Relaxed structures: Pm-3m ZrRu(110) on Cmc21 Si2N2O(010)

6 cells of ZrRu(110) on 2 of Si2N2O(010), with [1-10] along [100]; the film is strained by −0.7% and −3.6% in the plane and +2.5% along its normal. The learned potential PET-MAD placed the film on the substrate, for up to three pairs of terminations. DFT then relaxed up to 6 Å on each side of the interface, with the rest of the substrate held and the rest of the film rigid, and the same atoms of each slab alone.

The strained slab of Pm-3m ZrRu(110) alone (30 Ru and 30 Zr atoms), relaxed in r2SCAN+rVV10:
60
Lattice="0 8.8743 0 -9.6977 0 0 0 0 23.04" pbc="T T F"
Zr -8.372 0.002 6.756
Zr -5.139 0.002 6.756
Zr -1.907 0.002 6.756
Zr -8.372 4.439 6.756
Zr -5.139 4.439 6.756
Zr -1.907 4.44 6.756
Ru -6.756 2.222 7.022
Ru -3.523 2.221 7.022
Ru -0.291 2.222 7.022
Ru -6.756 6.659 7.022
Ru -3.523 6.659 7.022
Ru -0.291 6.659 7.022
Ru -6.756 0.002 9.195
Ru -3.524 0.002 9.195
Ru -0.291 0.002 9.195
Zr -8.373 2.221 9.159
Zr -5.14 2.221 9.159
Zr -1.908 2.221 9.159
Ru -6.756 4.439 9.195
Ru -3.524 4.439 9.195
Ru -0.291 4.439 9.195
Zr -8.373 6.658 9.158
Zr -5.14 6.658 9.159
Zr -1.907 6.658 9.159
Zr -8.373 0.002 11.521
Zr -5.14 0.002 11.521
Zr -1.907 0.002 11.521
Ru -6.756 2.221 11.521
Ru -3.524 2.221 11.521
Ru -0.291 2.221 11.521
Zr -8.373 4.44 11.521
Zr -5.14 4.44 11.521
Zr -1.907 4.44 11.521
Ru -6.756 6.658 11.521
Ru -3.524 6.658 11.521
Ru -0.291 6.658 11.521
Ru -6.757 0.001 13.884
Ru -3.524 0.001 13.884
Ru -0.292 0.001 13.884
Zr -8.368 2.221 13.914
Zr -5.135 2.221 13.914
Zr -1.903 2.221 13.914
Ru -6.757 4.438 13.884
Ru -3.524 4.438 13.884
Ru -0.292 4.438 13.884
Zr -8.368 6.659 13.914
Zr -5.135 6.659 13.914
Zr -1.903 6.659 13.914
Ru -6.749 2.219 16.028
Ru -3.517 2.219 16.028
Ru -0.284 2.219 16.028
Ru -6.749 6.656 16.028
Ru -3.517 6.656 16.028
Ru -0.284 6.656 16.028
Zr -8.366 0.003 16.317
Zr -5.133 0.003 16.317
Zr -1.901 0.003 16.317
Zr -8.366 4.44 16.317
Zr -5.133 4.44 16.317
Zr -1.901 4.44 16.317

The interface (56 N, 28 O, 30 Ru, 56 Si and 30 Zr atoms), relaxed in r2SCAN+rVV10:
200
Lattice="0 8.8743 0 -9.6977 0 0 0 0 43.2" pbc="T T F"
O -6.757 0.002 6.651
O -1.908 0.002 6.651
N -8.96 1.727 7.194
N -4.111 1.727 7.194
N -8.959 7.149 7.195
N -4.11 7.149 7.195
Si -7.415 1.341 7.325
Si -2.566 1.341 7.325
Si -7.413 7.535 7.321
Si -2.564 7.535 7.321
N -6.498 1.956 8.568
N -1.649 1.956 8.568
N -6.497 6.92 8.567
N -1.649 6.92 8.567
Si -9.667 1.547 8.702
Si -4.818 1.547 8.702
Si -9.666 7.331 8.703
Si -4.817 7.331 8.703
O -9.58 0.002 9.262
O -4.731 0.002 9.262
O -6.981 4.438 9.455
O -2.132 4.438 9.455
Si -7.281 2.892 9.809
Si -2.432 2.892 9.809
Si -7.281 5.984 9.809
Si -2.433 5.984 9.809
N -8.947 2.534 9.936
N -4.098 2.534 9.936
N -8.948 6.344 9.937
N -4.099 6.344 9.937
N -6.524 2.513 11.306
N -1.675 2.513 11.306
N -6.523 6.363 11.305
N -1.674 6.363 11.305
Si -4.849 2.872 11.45
Si 0 2.872 11.45
Si -4.849 6.002 11.451
Si 0 6.002 11.451
O -9.451 4.437 11.807
O -4.603 4.437 11.807
O -7.019 0 12.191
O -2.17 0 12.191
Si -7.274 1.568 12.532
Si -2.425 1.568 12.532
Si -7.274 7.306 12.532
Si -2.425 7.306 12.532
N -8.948 1.93 12.679
N -4.1 1.93 12.679
N -8.948 6.944 12.679
N -4.1 6.944 12.679
N -6.524 1.93 14.044
N -1.675 1.93 14.044
N -6.524 6.944 14.044
N -1.675 6.944 14.044
Si -4.85 1.568 14.192
Si -0.001 1.568 14.192
Si -4.85 7.306 14.192
Si -0.001 7.306 14.192
O -9.443 0 14.532
O -4.594 0 14.532
O -7.019 4.437 14.936
O -2.17 4.437 14.936
Si -7.274 2.869 15.276
Si -2.425 2.869 15.276
Si -7.274 6.005 15.276
Si -2.425 6.005 15.276
N -8.948 2.507 15.424
N -4.1 2.507 15.424
N -8.948 6.367 15.424
N -4.1 6.367 15.424
N -6.524 2.507 16.789
N -1.675 2.507 16.789
N -6.524 6.367 16.789
N -1.675 6.367 16.789
Si -4.85 2.869 16.936
Si -0.001 2.869 16.936
Si -4.85 6.005 16.936
Si -0.001 6.005 16.936
O -9.443 4.437 17.277
O -4.594 4.437 17.277
O -7.019 0 17.681
O -2.17 0 17.681
Si -7.274 1.568 18.021
Si -2.425 1.568 18.021
Si -7.274 7.306 18.021
Si -2.425 7.306 18.021
N -8.948 1.93 18.169
N -4.1 1.93 18.169
N -8.948 6.944 18.169
N -4.1 6.944 18.169
N -6.524 1.93 19.534
N -1.675 1.93 19.534
N -6.524 6.944 19.534
N -1.675 6.944 19.534
Si -4.85 1.568 19.681
Si -0.001 1.568 19.681
Si -4.85 7.306 19.681
Si -0.001 7.306 19.681
O -9.446 0 20.023
O -4.597 0 20.021
O -7.005 4.437 20.439
O -2.161 4.437 20.459
Si -7.268 2.869 20.773
Si -2.422 2.862 20.782
Si -7.268 6.006 20.773
Si -2.422 6.012 20.782
N -8.944 2.511 20.898
N -4.096 2.501 20.91
N -8.944 6.364 20.898
N -4.096 6.373 20.91
N -6.514 2.511 22.297
N -1.681 2.493 22.307
N -6.514 6.363 22.297
N -1.681 6.381 22.307
Si -4.849 2.88 22.407
Si -0.016 2.879 22.388
Si -4.849 5.994 22.407
Si -0.016 5.995 22.388
O -9.495 4.437 22.713
O -4.599 4.437 22.73
O -7.261 0 22.89
O -2.367 0 23.003
Si -7.302 1.523 23.476
Si -2.435 1.534 23.544
Si -2.435 7.341 23.544
Si -7.302 7.351 23.476
N -8.919 2.07 23.643
N -8.919 6.803 23.643
N -4.078 2.057 23.687
N -4.078 6.818 23.687
N -6.567 1.476 25.029
N -6.567 7.398 25.029
Si -4.854 1.603 25.133
N -1.678 1.656 25.098
N -1.678 7.218 25.098
Si -4.854 7.271 25.133
O -9.234 0 25.156
O -4.284 0 25.244
Si -9.642 1.734 25.152
Si -9.642 7.139 25.152
Zr -7.554 -0.001 26.584
Zr -1.181 -0.001 26.84
Zr -7.633 4.436 26.879
Zr -4.341 4.436 26.926
Zr -1.106 4.436 26.872
Ru -6.019 2.302 27.08
Ru -2.675 2.281 27.073
Ru -6.019 6.571 27.079
Ru -2.675 6.592 27.072
Ru -9.193 2.363 27.322
Ru -9.193 6.509 27.322
Zr -4.274 -0.001 27.362
Ru -9.204 -0.001 29.418
Ru -5.957 -0.001 29.44
Zr -7.58 2.185 29.404
Zr -1.113 2.219 29.403
Ru -5.966 4.436 29.358
Ru -2.742 4.436 29.358
Zr -7.58 6.688 29.404
Zr -1.113 6.654 29.403
Ru -2.711 -0.001 29.457
Zr -4.355 2.278 29.452
Ru -9.184 4.436 29.482
Zr -4.355 6.595 29.452
Zr -7.578 -0.001 31.765
Zr -4.346 -0.001 31.765
Zr -1.113 -0.001 31.765
Ru -9.194 2.218 31.765
Ru -5.962 2.218 31.765
Ru -2.729 2.218 31.765
Zr -7.578 4.436 31.765
Zr -4.346 4.436 31.765
Zr -1.113 4.436 31.765
Ru -9.194 6.655 31.765
Ru -5.962 6.655 31.765
Ru -2.729 6.655 31.765
Ru -9.195 4.435 34.127
Ru -5.962 4.435 34.127
Ru -2.73 4.435 34.127
Ru -9.195 8.872 34.127
Ru -5.962 8.872 34.127
Ru -2.73 8.872 34.127
Zr -7.573 2.218 34.158
Zr -4.341 2.218 34.158
Zr -1.108 2.218 34.158
Zr -7.573 6.655 34.158
Zr -4.341 6.655 34.158
Zr -1.108 6.655 34.158
Ru -9.187 2.216 36.272
Ru -5.955 2.216 36.272
Ru -2.722 2.216 36.272
Ru -9.187 6.653 36.272
Ru -5.955 6.653 36.272
Ru -2.722 6.653 36.272
Zr -7.571 0 36.561
Zr -4.339 0 36.561
Zr -1.106 0 36.561
Zr -7.571 4.437 36.561
Zr -4.339 4.437 36.561
Zr -1.106 4.437 36.561
